Relaxed surfaces of Ti8W2Os (C2/m)

Miller indices refer to the conventional cell with roughly a = 15.0 Å, b = 4.5 Å, c = 5.2 Å, beta = 91.0°. A slab's termination, or an adsorbate's site, needn't be the most stable one. Unless it was free, the lattice is the bulk crystal's, which may come from another functional.

A (51-1) slab (10 Os, 80 Ti and 20 W atoms), relaxed in r2SCAN:
110
Lattice="13.0469 0 0 6.1843 12.0728 0 0 0 23.9593" pbc="T T F"
Ti 2.488 2.159 7.349
Ti 12.104 8.196 7.349
Ti 7.162 3.822 7.387
Ti 12.081 5.551 7.374
Ti 16.777 9.858 7.387
Ti 8.65 11.587 7.374
Ti 10.503 0.496 7.475
Ti 7.644 1.078 7.473
Ti 9.939 3.409 7.525
Ti 7.071 6.533 7.475
Ti 4.212 7.114 7.473
Ti 6.507 9.445 7.525
Ti 12.742 2.701 7.579
Ti 14.938 4.961 7.583
Ti 9.311 8.738 7.579
Ti 11.507 10.997 7.583
Os 13.019 0.036 7.732
W 5.039 1.711 7.666
W 4.607 4.337 7.699
Os 9.588 6.073 7.732
W 14.655 7.748 7.666
W 14.223 10.374 7.699
Ti 3.866 0.525 9.71
Ti 1.133 1.126 9.711
Ti 11.365 1.673 9.692
W 8.813 2.195 9.723
Ti 3.334 3.295 9.68
Os 13.834 3.844 9.679
Ti 11.308 4.373 9.654
Ti 8.452 4.958 9.683
W 5.8 5.501 9.693
Ti 3.225 6.026 9.684
Ti 13.482 6.561 9.71
Ti 10.749 7.162 9.711
Ti 7.934 7.709 9.692
W 5.382 8.231 9.723
Ti 12.949 9.331 9.68
Os 10.402 9.88 9.679
Ti 7.877 10.41 9.654
Ti 18.067 10.994 9.683
W 15.416 11.537 9.693
Ti 12.841 12.063 9.684
Ti 6.148 2.718 9.804
Ti 15.764 8.755 9.804
Ti 12.693 2.791 11.916
W 10.045 3.284 11.913
Ti 14.946 4.935 11.938
Ti 9.261 8.827 11.916
W 6.614 9.321 11.913
Ti 11.515 10.972 11.938
Ti 10.355 0.485 12.043
Ti 7.502 1.122 11.972
Os 5 1.638 11.98
Ti 2.499 2.153 11.987
Ti 7.534 3.794 12.005
Ti 4.67 4.376 12.021
Ti 12.082 5.518 11.954
W 9.571 6.027 12.046
Ti 6.924 6.521 12.043
Ti 4.07 7.158 11.972
Os 14.616 7.674 11.98
Ti 12.115 8.19 11.987
Ti 17.149 9.83 12.005
Ti 14.285 10.413 12.021
Ti 8.651 11.554 11.954
W 19.187 12.064 12.046
Ti 3.852 0.557 14.155
W 1.188 1.08 14.236
Ti 8.867 2.149 14.248
Ti 6.134 2.751 14.25
Ti 13.468 6.593 14.155
W 10.803 7.117 14.236
Ti 5.436 8.186 14.248
Ti 15.75 8.787 14.25
Ti 11.682 1.602 14.267
Ti 3.344 3.286 14.275
W 13.816 3.811 14.266
Ti 11.165 4.354 14.276
Ti 8.308 4.938 14.305
Os 5.782 5.468 14.28
Ti 3.236 6.017 14.28
Ti 8.251 7.639 14.267
Ti 12.96 9.322 14.275
W 10.385 9.847 14.266
Ti 7.733 10.39 14.276
Ti 17.924 10.975 14.305
Os 15.398 11.504 14.28
Ti 12.851 12.053 14.28
Os 10.028 3.239 16.227
Os 6.597 9.275 16.227
W 4.961 1.564 16.293
W 15.009 4.974 16.26
W 14.577 7.6 16.293
W 11.578 11.011 16.26
Ti 10.305 0.574 16.38
Ti 4.678 4.351 16.377
Ti 9.677 5.903 16.434
Ti 6.874 6.61 16.38
Ti 14.293 10.387 16.377
Ti 6.246 11.939 16.434
Ti 2.357 2.197 16.486
Ti 12.545 2.779 16.484
Ti 11.972 8.234 16.486
Ti 9.113 8.815 16.484
Ti 7.512 1.116 16.61
Ti 7.535 3.761 16.585
Ti 12.454 5.49 16.572
Ti 4.081 7.152 16.61
Ti 17.15 9.797 16.585
Ti 9.023 11.526 16.572

A (112) slab (10 Os, 80 Ti and 20 W atoms), relaxed in r2SCAN:
110
Lattice="7.8216 0 0 2.7104 20.3067 0 0 0 24.0666" pbc="T T F"
Ti 3.858 8.288 7.447
Ti 9.124 18.441 7.447
Ti 1.444 1.892 7.488
Ti 1.394 4.57 7.544
Ti 6.71 12.046 7.488
Ti 6.66 14.723 7.544
Ti 6.589 0.87 7.609
Ti 6.428 3.845 7.592
Ti 4.043 5.528 7.589
Ti 1.205 7.379 7.603
Ti 4.033 11.023 7.609
Ti 3.873 13.998 7.592
Ti 9.309 15.681 7.589
Ti 6.472 17.532 7.603
W 3.911 2.786 7.685
Ti 6.59 9.188 7.662
W 9.177 12.94 7.685
Ti 4.034 19.341 7.662
W 3.939 0.114 7.788
Os 6.48 6.514 7.801
W 1.384 10.268 7.788
Os 3.924 16.667 7.801
Os 7.818 0.015 9.739
Ti 5.173 1.875 9.655
Ti 7.799 5.592 9.677
W 2.579 6.461 9.729
Os 5.263 10.168 9.739
Ti 2.617 12.029 9.655
Ti 5.243 15.745 9.677
W 7.845 16.615 9.729
Ti 2.568 0.932 9.832
Ti 7.841 2.774 9.771
W 2.65 3.723 9.759
Ti 5.212 7.415 9.772
Ti 2.735 9.263 9.787
Ti 7.834 11.085 9.832
Ti 5.286 12.927 9.771
W 7.916 13.876 9.759
Ti 2.656 17.568 9.772
Ti 8.001 19.416 9.787
Ti 7.946 8.309 9.878
Ti 5.391 18.463 9.878
Ti 5.289 4.572 9.961
Ti 2.733 14.725 9.961
Ti 3.787 5.617 11.884
Ti 6.47 9.282 11.865
Ti 9.053 15.77 11.884
Ti 3.915 19.436 11.865
Ti 6.515 0.962 11.952
Ti 3.99 2.827 12.045
Os 6.513 3.703 12.033
Ti 1.214 4.579 12.022
W 1.351 7.404 12.007
Ti 3.959 11.115 11.952
Ti 9.257 12.98 12.045
Os 3.957 13.856 12.033
Ti 6.48 14.732 12.022
W 6.617 17.558 12.007
W 3.853 0.001 12.06
Ti 6.511 6.444 12.114
W 9.119 10.155 12.06
Ti 3.956 16.597 12.114
Ti 1.418 1.789 12.182
Ti 4 8.277 12.202
Ti 6.684 11.942 12.182
Ti 9.266 18.43 12.202
Ti 7.737 2.834 14.106
Ti 5.182 12.987 14.106
Ti 2.636 6.474 14.235
Ti 2.524 9.25 14.189
Ti 7.903 16.627 14.235
Ti 7.79 19.403 14.189
W 2.626 0.944 14.337
W 2.554 3.683 14.308
Ti 5.185 4.632 14.296
Os 5.208 7.391 14.327
Ti 7.736 8.296 14.279
Ti 5.259 10.144 14.295
W 7.892 11.098 14.337
W 7.82 13.836 14.308
Ti 2.629 14.785 14.296
Os 2.652 17.544 14.327
Ti 5.18 18.449 14.279
Ti 10.525 20.297 14.295
Ti 5.227 1.814 14.39
Ti 7.854 5.53 14.411
Ti 2.672 11.967 14.39
Ti 5.298 15.684 14.411
Os 6.546 0.892 16.266
W 1.265 7.291 16.278
Os 3.991 11.045 16.266
W 6.531 17.445 16.278
W 1.294 4.619 16.382
Ti 3.881 8.371 16.404
W 6.56 14.773 16.382
Ti 9.147 18.525 16.404
Ti 3.999 0.027 16.464
Ti 1.161 1.878 16.478
Ti 3.81 2.836 16.523
Ti 6.598 3.561 16.474
Ti 6.437 6.536 16.457
Ti 1.443 10.18 16.464
Ti 6.427 12.031 16.478
Ti 9.076 12.989 16.523
Ti 4.042 13.714 16.474
Ti 3.882 16.689 16.457
Ti 3.761 5.513 16.579
Ti 6.613 9.271 16.619
Ti 9.027 15.666 16.579
Ti 4.057 19.425 16.619

A (010) slab (10 Os, 80 Ti and 20 W atoms), relaxed in r2SCAN:
110
Lattice="10.5341 0 0 -0.1827 14.9736 0 0 0 23.7888" pbc="T T F"
Ti 4.129 5.312 7.19
Ti 9.396 5.312 7.19
Ti 0.956 9.661 7.19
Ti 6.223 9.661 7.19
Ti 2.191 1.33 7.348
Ti 7.458 1.33 7.348
Ti 2.893 13.643 7.348
Ti 8.16 13.643 7.348
Ti 4.764 2.601 7.449
Ti 10.031 2.601 7.449
Ti 0.321 12.373 7.449
Ti 5.588 12.373 7.449
Ti 1.271 6.771 7.54
Ti 6.538 6.771 7.54
Ti 3.813 8.203 7.54
Ti 9.081 8.203 7.54
Os 0 0 7.644
Os 5.267 0 7.644
W 1.843 4.046 7.613
W 7.11 4.046 7.613
W 3.242 10.928 7.613
W 8.509 10.928 7.613
Ti 1.056 2.118 9.595
Ti 6.324 2.118 9.595
Ti 0.37 4.821 9.617
Ti 5.637 4.821 9.617
Ti 2.936 6.167 9.561
Ti 8.203 6.167 9.561
Os -0.091 7.487 9.637
Os 5.176 7.487 9.637
Ti 2.149 8.807 9.561
Ti 7.416 8.807 9.561
Ti 4.715 10.153 9.617
Ti 9.982 10.153 9.617
Ti 4.028 12.855 9.595
Ti 9.295 12.855 9.595
Ti 3.854 0.687 9.651
Ti 9.121 0.687 9.651
W 3.308 3.432 9.656
W 8.575 3.432 9.656
W 1.776 11.541 9.656
W 7.043 11.541 9.656
Ti 1.23 14.286 9.651
Ti 6.497 14.286 9.651
Os 0 0 11.894
Os 5.267 0 11.894
Ti 2.208 1.274 11.894
Ti 7.475 1.274 11.894
Ti 4.785 2.661 11.894
Ti 10.052 2.661 11.894
W 1.839 4.024 11.894
W 7.106 4.024 11.894
Ti 4.036 5.359 11.894
Ti 9.303 5.359 11.894
Ti 1.303 6.812 11.894
Ti 6.57 6.812 11.894
Ti 3.781 8.161 11.894
Ti 9.048 8.161 11.894
Ti 1.048 9.615 11.894
Ti 6.315 9.615 11.894
W 3.245 10.95 11.894
W 8.512 10.95 11.894
Ti 0.299 12.313 11.894
Ti 5.566 12.313 11.894
Ti 2.876 13.7 11.894
Ti 8.143 13.7 11.894
Ti 3.854 0.687 14.137
Ti 9.121 0.687 14.137
W 3.308 3.432 14.132
W 8.575 3.432 14.132
W 1.776 11.541 14.132
W 7.043 11.541 14.132
Ti 1.23 14.286 14.137
Ti 6.497 14.286 14.137
Ti 1.056 2.118 14.194
Ti 6.324 2.118 14.194
Ti 0.37 4.821 14.172
Ti 5.637 4.821 14.172
Ti 2.936 6.167 14.228
Ti 8.203 6.167 14.228
Os -0.091 7.487 14.152
Os 5.176 7.487 14.152
Ti 2.149 8.807 14.228
Ti 7.416 8.807 14.228
Ti 4.715 10.153 14.172
Ti 9.982 10.153 14.172
Ti 4.028 12.855 14.194
Ti 9.295 12.855 14.194
Os 0 0 16.145
Os 5.267 0 16.145
W 1.843 4.046 16.176
W 7.11 4.046 16.176
Ti 1.271 6.771 16.249
Ti 6.538 6.771 16.249
Ti 3.813 8.203 16.249
Ti 9.081 8.203 16.249
W 3.242 10.928 16.176
W 8.509 10.928 16.176
Ti 4.764 2.601 16.34
Ti 10.031 2.601 16.34
Ti 0.321 12.373 16.34
Ti 5.588 12.373 16.34
Ti 2.191 1.33 16.441
Ti 7.458 1.33 16.441
Ti 2.893 13.643 16.441
Ti 8.16 13.643 16.441
Ti 4.129 5.312 16.599
Ti 9.396 5.312 16.599
Ti 0.956 9.661 16.599
Ti 6.223 9.661 16.599

A (621) slab (8 Os, 64 Ti and 16 W atoms, net moment 1.3 μB), relaxed in r2SCAN:
88
Lattice="10.1054 0 0 -2.9433 11.0804 0 0 0 26.1414" pbc="T T F"
Ti 3.972 2.008 7.414
Ti 0.118 0.087 7.512
Ti 8.171 4.065 7.501
Ti 5.017 5.201 7.574
Ti 2.124 6.102 7.641
Ti -0.964 7.134 7.556
Ti 6.08 8.085 7.623
Ti 3.16 9.043 7.579
W 1.061 3.175 7.814
W -0.133 10.192 7.762
Os 6.996 1.119 7.975
Ti 1.04 8.254 8.912
W 0.017 5.139 9.042
Ti 7.17 5.978 9.045
Os 4.076 7.128 9.03
Ti 5.129 10.229 8.987
Ti 4.983 0.11 9.112
Ti 9.076 2.054 9.105
Ti 6.04 3.089 9.119
Ti 3.118 3.961 9.142
W -2.004 9.151 9.105
Ti 2.052 1.111 9.215
Ti 0.953 3.223 10.581
Ti 5.036 5.25 10.577
Ti 6.052 8.073 10.645
W 10.006 0.068 10.689
Ti 7.115 1.002 10.726
Os 4.022 2.103 10.722
W 8.11 4.148 10.71
Ti 2.034 6.183 10.677
Ti -0.911 7.153 10.672
Ti 3.074 9.085 10.682
Ti 0.088 10.009 10.704
Ti 4.961 0.212 12.171
Ti 5.978 3.064 12.245
W 7.063 6.137 12.216
Ti -2.053 9.281 12.163
Ti 1.972 1.134 12.278
Ti 9.118 2.167 12.337
Ti 3.042 4.077 12.308
Os 1.044 8.149 12.26
W 5.135 10.171 12.302
Ti 0.061 4.989 12.389
Ti 4.136 6.971 12.406
Ti 7.996 4.291 13.736
W 6.998 1.091 13.839
Ti 1.967 6.272 13.752
Ti -1.015 7.184 13.834
Ti 3.015 9.095 13.804
Os 0.983 3.113 13.882
W 5.07 5.125 13.925
Ti 6.155 8.198 13.896
Ti 0.056 10.128 13.863
Ti 4.08 1.981 13.979
Ti -2.933 11.05 13.97
Ti 1.939 1.253 15.438
W 4.023 7.114 15.432
Os -1.994 9.159 15.419
Ti 5.018 10.26 15.415
W 5.07 0.114 15.453
Ti 9.059 2.177 15.46
Ti 6.081 3.189 15.497
Ti 2.938 4.109 15.469
Ti -0.007 5.079 15.464
Ti 7.096 6.012 15.564
Ti 1.074 8.039 15.561
Ti -0.024 10.151 16.926
Ti -0.013 0.072 17.03
W 4.031 2.11 17.036
Ti -1.091 7.301 16.999
Ti 6.093 8.173 17.023
Ti 3.057 9.208 17.036
Os 8.057 4.133 17.111
Ti 4.963 5.284 17.096
W 2.01 6.123 17.1
Ti 7.004 1.033 17.154
Ti 0.987 3.008 17.229
Os 5.137 10.142 18.167
W 0.966 8.087 18.327
W 2.16 1.07 18.38
Ti 6.053 3.176 18.518
Ti -0.096 5.16 18.5
Ti 4.853 0.095 18.629
Ti 8.972 2.219 18.563
Ti 2.991 4.128 18.585
Ti 7.115 6.061 18.567
Ti 3.962 7.197 18.64
Ti -1.945 9.253 18.727

A (11-1) slab (8 Os, 64 Ti and 16 W atoms), relaxed in r2SCAN:
88
Lattice="7.8216 0 0 2.7401 13.614 0 0 0 27.6583" pbc="T T F"
Ti 5.083 0.194 7.413
Ti 6.453 7.001 7.413
Ti 1.224 2.321 7.699
Ti 2.594 9.128 7.699
Ti 5.393 4.139 8.034
Ti 6.763 10.946 8.034
Ti 1.437 6.23 8.296
Ti 2.807 13.037 8.296
W 3.86 1.823 8.735
W 5.23 8.63 8.735
Os 7.874 4.052 8.988
Os 9.244 10.859 8.988
W 4.107 6.249 9.193
W 5.477 13.056 9.193
Ti 6.573 1.712 9.352
Ti 7.943 8.519 9.352
Ti 2.606 3.958 9.678
Ti 3.976 10.765 9.678
Ti 6.67 6.088 9.889
Ti 8.04 12.895 9.889
Ti 1.396 1.48 10.141
Ti 2.766 8.287 10.141
Ti 5.223 3.871 10.632
Ti 6.593 10.678 10.632
Ti 1.374 6.144 11.012
Ti 2.744 12.951 11.012
Ti 4.024 1.435 11.312
Ti 5.394 8.242 11.312
Ti 7.915 3.602 11.562
Ti 9.285 10.409 11.562
W 3.991 5.878 11.844
W 5.361 12.685 11.844
Os 6.579 1.295 12.146
Os 7.949 8.102 12.146
W 2.74 3.52 12.478
W 4.111 10.327 12.478
Ti 6.618 5.8 12.822
Ti 7.988 12.607 12.822
Ti 1.287 1.166 13.031
Ti 2.657 7.973 13.031
Ti 5.384 3.281 13.27
Ti 6.754 10.088 13.27
Ti 1.505 5.489 13.592
Ti 2.875 12.296 13.592
Ti 3.884 1.212 14.066
Ti 5.254 8.019 14.066
Ti 7.827 3.421 14.389
Ti 9.197 10.228 14.389
Ti 4.103 5.535 14.628
Ti 5.473 12.342 14.628
Ti 6.593 0.901 14.836
Ti 7.963 7.708 14.836
W 2.649 3.182 15.18
W 4.019 9.989 15.18
Os 6.632 5.406 15.512
Os 8.002 12.213 15.512
W 1.398 0.824 15.815
W 2.768 7.631 15.815
Ti 5.296 3.099 16.096
Ti 6.666 9.906 16.096
Ti 1.365 5.267 16.347
Ti 2.735 12.074 16.347
Ti 4.015 0.558 16.646
Ti 5.385 7.365 16.646
Ti 7.988 2.831 17.026
Ti 9.358 9.638 17.026
Ti 3.993 5.222 17.517
Ti 5.363 12.029 17.517
Ti 6.541 0.614 17.77
Ti 7.911 7.421 17.77
Ti 2.783 2.743 17.98
Ti 4.153 9.55 17.98
Ti 6.638 4.99 18.306
Ti 8.008 11.797 18.306
W 1.282 0.453 18.465
W 2.652 7.26 18.465
Os 5.337 2.649 18.67
Os 6.707 9.456 18.67
W 1.529 4.879 18.924
W 2.899 11.686 18.924
Ti 3.952 0.472 19.362
Ti 5.322 7.279 19.362
Ti 7.817 2.563 19.624
Ti 9.187 9.37 19.624
Ti 4.165 4.38 19.959
Ti 5.535 11.187 19.959
Ti 8.127 6.507 20.246
Ti 9.497 13.314 20.246

A (601) slab (10 Os, 80 Ti and 20 W atoms), relaxed in r2SCAN:
110
Lattice="4.5244 0 0 0 35.1354 0 0 0 24.0677" pbc="T T F"
Ti 2.262 14.319 7.314
Ti 0 31.886 7.314
Ti 2.262 4.674 7.528
Ti 0 22.242 7.528
Ti 0 3.017 7.554
Ti 0 6.268 7.576
Ti 2.262 8.014 7.618
Ti 2.262 10.924 7.572
Ti 2.262 20.585 7.554
Ti 2.262 23.836 7.576
Ti 0 25.582 7.618
Ti 0 28.492 7.572
Ti 0 12.813 7.744
Ti 0 15.877 7.713
W 2.262 17.466 7.702
Ti 2.262 30.381 7.744
Ti 2.262 33.445 7.713
W 0 35.034 7.702
W 2.262 1.352 7.776
Os 0 9.436 7.81
W 0 18.92 7.776
Os 2.262 27.003 7.81
Ti 0 1.415 9.69
W 0 4.685 9.678
W 2.262 6.264 9.738
Ti 0 11.011 9.705
Ti 2.262 18.983 9.69
W 2.262 22.253 9.678
W 0 23.832 9.738
Ti 2.262 28.578 9.705
Ti 2.262 3.034 9.819
Ti 0 7.942 9.793
Ti 2.262 12.71 9.757
Os 0 14.282 9.786
Ti 2.262 15.812 9.773
Ti 0 20.602 9.819
Ti 2.262 25.51 9.793
Ti 0 30.278 9.757
Os 2.262 31.85 9.786
Ti 0 33.38 9.773
Ti 2.262 9.538 9.931
Ti 0 27.106 9.931
Ti 0 17.541 9.974
Ti 2.262 35.109 9.974
Ti 0 6.142 11.843
Ti 2.262 23.71 11.843
Ti 0 15.728 11.932
Ti 2.262 33.296 11.932
Os 2.262 1.492 12.034
Ti 0 3.08 11.951
W 0 9.509 12.024
W 2.262 11.042 12.044
Ti 0 12.757 11.97
Os 0 19.059 12.034
Ti 2.262 20.648 11.951
W 2.262 27.076 12.024
W 0 28.61 12.044
Ti 2.262 30.325 11.97
Ti 2.262 4.822 12.136
Ti 2.262 7.794 12.097
Ti 2.262 17.471 12.117
Ti 0 22.39 12.136
Ti 0 25.362 12.097
Ti 0 35.038 12.117
Ti 2.262 14.409 12.224
Ti 0 31.976 12.224
Ti 2.262 3.01 14.094
Ti 0 11.012 14.137
Ti 0 20.577 14.094
Ti 2.262 28.58 14.137
Ti 0 17.517 14.248
Ti 2.262 35.084 14.248
Ti 0 4.739 14.294
Os 2.262 6.269 14.281
Ti 0 7.84 14.311
Ti 2.262 12.609 14.274
W 0 14.287 14.329
Ti 2.262 22.306 14.294
Os 0 23.837 14.281
Ti 2.262 25.408 14.311
Ti 0 30.177 14.274
W 2.262 31.854 14.329
Ti 0 1.568 14.378
Ti 2.262 9.54 14.363
W 2.262 15.865 14.39
Ti 2.262 19.136 14.378
Ti 0 27.108 14.363
W 0 33.433 14.39
W 2.262 1.631 16.291
Ti 2.262 7.738 16.324
Os 2.262 11.115 16.258
W 0 19.198 16.291
Ti 0 25.306 16.324
Os 0 28.683 16.258
W 0 3.085 16.365
Ti 2.262 4.674 16.354
Ti 0 12.536 16.449
W 2.262 20.652 16.365
Ti 0 22.241 16.354
Ti 2.262 30.104 16.449
Ti 0 9.627 16.496
Ti 2.262 14.283 16.492
Ti 0 15.877 16.54
Ti 2.262 17.534 16.514
Ti 2.262 27.194 16.496
Ti 0 31.85 16.492
Ti 2.262 33.445 16.54
Ti 0 35.102 16.514
Ti 0 6.232 16.753
Ti 2.262 23.8 16.753

A (100) slab (4 Os, 32 Ti and 8 W atoms), relaxed in r2SCAN with the first 16 atoms held:
44
Lattice="4.5244 0 0 0 10.5341 0 0 0 28.838" pbc="T T F"
Ti 2.262 1.212 12.015
Ti 2.262 6.479 12.015
Os 0 5.084 12.706
Os 0 10.351 12.706
Ti 2.262 3.69 13.398
Ti 2.262 8.957 13.398
Ti 0 2.041 13.981
Ti 0 7.308 13.981
Ti 2.262 0.929 14.857
Ti 2.262 6.196 14.857
Ti 0 4.617 15.349
Ti 0 9.884 15.349
W 2.262 3.152 16.163
W 2.262 8.419 16.163
W 0 1.658 16.737
W 0 6.925 16.737
Ti 0 1.066 7.41
Ti 0 6.333 7.41
Ti 2.262 4.647 7.962
Ti 2.262 9.914 7.962
W 0 3.259 8.778
W 0 8.526 8.778
W 2.262 1.779 9.22
W 2.262 7.046 9.22
Ti 0 0.319 10.002
Ti 0 5.586 10.002
Ti 2.262 3.985 10.562
Ti 2.262 9.252 10.562
Ti 0 2.851 11.427
Ti 0 8.118 11.427
Ti 2.262 0.204 17.495
Ti 2.262 5.471 17.495
Ti 0 3.929 18.048
Ti 0 9.196 18.048
Ti 2.262 2.668 19.009
Ti 2.262 7.935 19.009
Ti 0 1.126 19.579
Ti 0 6.393 19.579
Os 2.262 4.983 20.019
Os 2.262 10.25 20.019
Ti 0 3.724 20.743
Ti 0 8.991 20.743
Ti 2.262 1.676 21.4
Ti 2.262 6.944 21.4

A (20-1) slab (6 Os, 48 Ti and 12 W atoms), relaxed in r2SCAN:
66
Lattice="4.5244 0 0 0 18.2034 0 0 0 27.1802" pbc="T T F"
Ti 0 7.376 7.501
Ti 2.262 16.478 7.501
Ti 0 0.345 7.887
Ti 2.262 9.446 7.887
Ti 2.262 2.587 8.18
Ti 0 11.688 8.18
W 0 4.932 8.734
W 2.262 14.034 8.734
Ti 2.262 6.843 8.798
Ti 0 15.945 8.798
Os 2.262 0.166 9.22
Os 0 9.268 9.22
Ti 0 2.437 9.592
Ti 2.262 11.538 9.592
W 2.262 4.494 10.033
W 0 13.596 10.033
Ti 0 6.867 10.365
Ti 2.262 15.969 10.365
Ti 2.262 8.993 10.808
Ti 0 18.094 10.808
Ti 2.262 2.038 11.153
Ti 0 11.14 11.153
Ti 0 4.303 11.67
Ti 2.262 13.405 11.67
Ti 2.262 6.461 12.096
Ti 0 15.563 12.096
Ti 0 8.545 12.479
Ti 2.262 17.647 12.479
W 0 1.864 12.802
W 2.262 10.965 12.802
Ti 2.262 3.823 13.314
Ti 0 12.925 13.314
Os 0 6.223 13.59
Os 2.262 15.324 13.59
Ti 2.262 8.622 13.867
Ti 0 17.724 13.867
W 2.262 1.48 14.379
W 0 10.582 14.379
Ti 0 3.9 14.701
Ti 2.262 13.002 14.701
Ti 2.262 5.985 15.085
Ti 0 15.086 15.085
Ti 0 8.143 15.511
Ti 2.262 17.244 15.511
Ti 0 1.305 16.027
Ti 2.262 10.407 16.027
Ti 2.262 3.453 16.372
Ti 0 12.554 16.372
Ti 0 5.578 16.815
Ti 2.262 14.68 16.815
W 2.262 7.951 17.147
W 0 17.053 17.147
Ti 2.262 0.907 17.588
Ti 0 10.009 17.588
Os 0 3.177 17.961
Os 2.262 12.279 17.961
Ti 2.262 5.602 18.383
W 0 7.513 18.446
Ti 0 14.704 18.383
W 2.262 16.615 18.446
Ti 0 0.757 19
Ti 2.262 9.859 19
Ti 2.262 2.999 19.293
Ti 0 12.101 19.293
Ti 0 5.069 19.68
Ti 2.262 14.171 19.68

A (10-1) slab (10 Os, 80 Ti and 20 W atoms, net moment 5.4 μB), relaxed in r2SCAN:
110
Lattice="4.5244 0 0 0 31.6266 0 0 0 27.2085" pbc="T T F"
Ti 2.262 13.174 7.558
Ti 2.262 29.126 7.608
Os 0 0.092 7.769
W 0 11.364 8.143
W 0 27.244 8.123
Ti 2.262 9.068 8.225
Ti 2.262 24.919 8.208
Ti 0 6.847 8.494
Ti 0 22.706 8.467
Ti 2.262 20.535 8.624
Ti 0 2.352 8.713
Ti 2.262 4.697 8.651
Ti 0 18.263 8.783
Ti 2.262 0.248 8.911
Ti 0 13.884 9.018
Ti 2.262 16.077 8.959
Ti 0 29.714 9.103
W 2.262 11.499 9.447
W 2.262 27.338 9.443
Ti 0 9.363 9.622
Ti 0 25.209 9.577
Os 2.262 7.068 9.843
Os 2.262 22.898 9.809
Ti 0 4.738 10.148
Ti 0 20.588 10.124
W 2.262 2.68 10.293
W 2.262 18.464 10.263
Ti 0 0.288 10.639
Ti 0 16.15 10.607
Ti 2.262 13.991 10.771
Ti 2.262 29.771 10.884
Ti 0 11.822 11.034
Ti 0 27.594 11.045
Ti 2.262 9.415 11.209
Ti 2.262 25.237 11.183
Ti 0 7.259 11.437
Ti 0 23.091 11.409
Ti 2.262 5.094 11.58
Ti 2.262 20.891 11.559
W 0 18.58 11.84
W 0 2.736 11.886
Ti 2.262 0.714 11.993
Ti 2.262 16.465 12.022
Os 0 14.156 12.329
Os 0 29.964 12.362
Ti 2.262 11.753 12.728
Ti 2.262 27.564 12.746
W 0 9.725 12.81
W 0 25.534 12.804
Ti 2.262 23.08 13.146
Ti 2.262 7.256 13.178
Ti 0 5.148 13.334
Ti 0 20.954 13.3
Ti 2.262 18.801 13.543
Ti 2.262 2.996 13.565
Ti 0 16.49 13.644
Ti 0 0.685 13.665
Ti 2.262 14.338 13.874
Ti 2.262 30.158 13.908
Ti 0 12.23 14.03
Ti 0 28.033 14.062
W 2.262 9.761 14.399
W 2.262 25.578 14.405
Ti 0 7.733 14.48
Ti 0 23.549 14.462
Os 2.262 21.148 14.847
Os 2.262 5.33 14.88
Ti 0 3.021 15.187
Ti 0 18.772 15.216
W 2.262 16.75 15.322
W 2.262 0.906 15.368
Ti 0 14.392 15.628
Ti 0 30.222 15.65
Ti 2.262 12.228 15.772
Ti 2.262 28.022 15.799
Ti 0 10.072 15.999
Ti 0 25.876 16.025
Ti 2.262 7.664 16.175
Ti 2.262 23.519 16.164
Ti 0 21.341 16.325
Ti 0 5.496 16.437
Ti 2.262 3.336 16.601
Ti 2.262 19.199 16.57
W 0 1.022 16.946
W 0 16.806 16.915
Ti 2.262 14.748 17.061
Ti 2.262 30.525 17.084
Os 0 12.418 17.366
Os 0 28.214 17.4
Ti 2.262 10.123 17.587
Ti 2.262 25.903 17.632
W 0 7.987 17.762
W 0 23.775 17.766
Ti 2.262 21.398 18.106
Ti 0 3.409 18.249
Ti 2.262 5.602 18.191
Ti 0 19.238 18.297
Ti 2.262 1.223 18.426
Ti 2.262 17.135 18.495
Ti 0 14.789 18.557
Ti 0 30.578 18.584
Ti 2.262 12.639 18.714
Ti 2.262 28.406 18.742
Ti 0 10.418 18.984
Ti 0 26.194 19
W 2.262 8.122 19.065
W 2.262 23.869 19.086
Os 2.262 19.394 19.44
Ti 0 6.312 19.65
Ti 0 21.987 19.6
